Relaxed surfaces of NdCaAlO4 (Cmmm)

Miller indices refer to the conventional cell with roughly a = 5.2 Å, b = 12.1 Å, c = 5.2 Å. A slab's termination, or an adsorbate's site, needn't be the most stable one. Unless it was free, the lattice is the bulk crystal's, which may come from another functional.

A (010) slab (4 Al, 4 Ca, 4 Nd and 16 O atoms), relaxed in r2SCAN:
28
Lattice="5.1949 0 0 0 5.214 0 0 0 25.6123" pbc="T T F"
O 0 0 7.778
O 2.597 2.607 7.786
Nd 0 2.607 8.026
Ca 2.597 0 8.114
Al 0 0 9.714
O 1.277 1.321 9.764
O 3.918 1.321 9.764
Al 2.597 2.607 9.754
O 1.277 3.893 9.764
O 3.918 3.893 9.764
Ca 2.597 0 11.504
Nd 0 2.607 11.498
O 0 0 11.782
O 2.597 2.607 11.772
O 2.597 0 13.841
O 0 2.607 13.831
Nd 0 0 14.114
Ca 2.597 2.607 14.108
O 1.277 1.286 15.848
O 3.918 1.286 15.848
O 1.277 3.928 15.848
O 3.918 3.928 15.848
Al 2.597 0 15.858
Al 0 2.607 15.898
Ca 2.597 2.607 17.498
Nd 0 0 17.586
O 2.597 0 17.826
O 0 2.607 17.834

A (010) slab with OH added as an adsorbate (4 Al, 4 Ca, 1 H, 4 Nd and 17 O atoms, net moment 1 μB), relaxed in r2SCAN with the first 18 atoms held:
30
Lattice="5.1949 0 0 0 5.214 0 0 0 25.6123" pbc="T T F"
O 0 0 6.528
O 2.597 2.607 6.536
Nd 0 2.607 6.776
Ca 2.597 0 6.864
Al 0 0 8.464
O 1.277 1.321 8.514
O 3.918 1.321 8.514
Al 2.597 2.607 8.504
O 1.277 3.893 8.514
O 3.918 3.893 8.514
Nd 0 2.607 10.248
Ca 2.597 0 10.254
O 0 0 10.532
O 2.597 2.607 10.522
O 2.597 0 12.591
O 0 2.607 12.581
Nd 0 0 12.864
Ca 2.597 2.607 12.858
Al 2.579 0.021 14.514
O 1.352 1.355 14.499
O 3.965 1.237 14.573
O 1.217 3.999 14.626
Al 0.007 2.606 14.676
O 3.845 3.897 14.69
Ca 2.562 2.678 16.349
Nd 5.104 0.052 16.407
O 2.403 0.281 16.528
O 0.099 2.446 16.545
O 3.556 4.189 17.981
H 3.031 4.723 18.585
